Computed properties of Ni5CuP (P4/mmm)

This crystal was modelled from Ni5ZnP (P4/mmm; itself a constructed crystal) by replacing Zn by Cu.

Method
The geometry is from r2SCAN (our DFT code, 500 eV cutoff) under symmetry constraints. Values from the hybrid HSE06 (our DFT code), PBEsol (our DFT code) and the machine-learned potential SevenNet-l3i5 follow a separate relaxation.

Computing times, on virtual CPUs of a shared AMD EPYC server
Method | k-points | One run
r2SCAN (our DFT code) | 10×10×6 | 46 s on 1 CPU
r2SCAN (VASP) | 10×10×6 | not given
PBEsol (our DFT code) | 10×10×6 | 28 s on 1 CPU
MS-B86bl (VASP) | 10×10×6 | not given
r2SCAN+rVV10 (our DFT code) | 10×10×6 | 31 s on 1 CPU
HISS (our DFT code) | 8×8×5 | 34 s on 4 CPUs
HSE06 (our DFT code) | 8×8×5 | 39 s on 4 CPUs
SevenNet-l3i5 | n/a | under 1 s on 1 CPU
PBEsol+DMFT (w2dynamics) | 16×16×8 | not given
One run is the wall time to compute the 7-atom cell from scratch, at fixed geometry with those k-points, plus any analysis of its bands, orbitals and charges, which differs between methods. DMFT's k-points and times are for primitive cells, which can have fewer atoms, and one run covers its bands and all the iterations of its loop.

The properties listed below are for a state with no moment on Ni. The formation energy's elemental references include orthorhombic P. HSE06 tends to make a metal's bands too wide and its moments too large, so a GGA is often nearer to measurement. The density of states is a broadened average over interpolated bands, and can be 20% or more from the value at the Fermi level itself.

Structure
The crystal is tetragonal (P4/mmm). Its primitive cell in POSCAR format:
Ni5CuP
1.0
3.5452 0 0
0 3.5452 0
0 0 6.1579
P Ni Cu
1 5 1
Direct
0 0 0.5
0 0 0
0 0.5 0.2867
0 0.5 0.7133
0.5 0 0.2867
0.5 0 0.7133
0.5 0.5 0

Stability
At 0 K, PBEsol finds no imaginary vibration at the zone centre.

Properties
Property | Method and value
Formation energy (eV/atom) | r2SCAN gives −0.189, HSE06 gives −0.149, PBEsol gives −0.238, SevenNet-l3i5 gives −0.221
Volume per atom (Å³) | r2SCAN gives 11.06, HSE06 gives 11.10, PBEsol gives 10.97, SevenNet-l3i5 gives 11.39
Bulk modulus (GPa) | r2SCAN gives 206, HSE06 gives 194, PBEsol gives 212, SevenNet-l3i5 gives 183
Density of states at E_F (states/eV per atom) | r2SCAN gives 1.03, HSE06 gives 0.48, PBEsol gives 1.02
Shear modulus (GPa) | r2SCAN gives 81, HSE06 gives 73, PBEsol gives 84, SevenNet-l3i5 gives 62
Debye temperature from elasticity (K) | r2SCAN gives 468, HSE06 gives 443, PBEsol gives 475, SevenNet-l3i5 gives 412

It has no band gap in r2SCAN, and the states at the Fermi level are mainly Ni d. It has none in HISS or HSE06 either. Dynamical mean-field theory (PBEsol+DMFT in w2dynamics; U = 8.5 eV and J = 0.93 eV on Ni d; a static U of 2 eV on P p) describes the paramagnet at 600 K. Such results depend on U and J, and some true Mott insulators stay metals. The paramagnet is a Fermi liquid. It has a mass enhancement of 1.6 and no large unscreened d moment.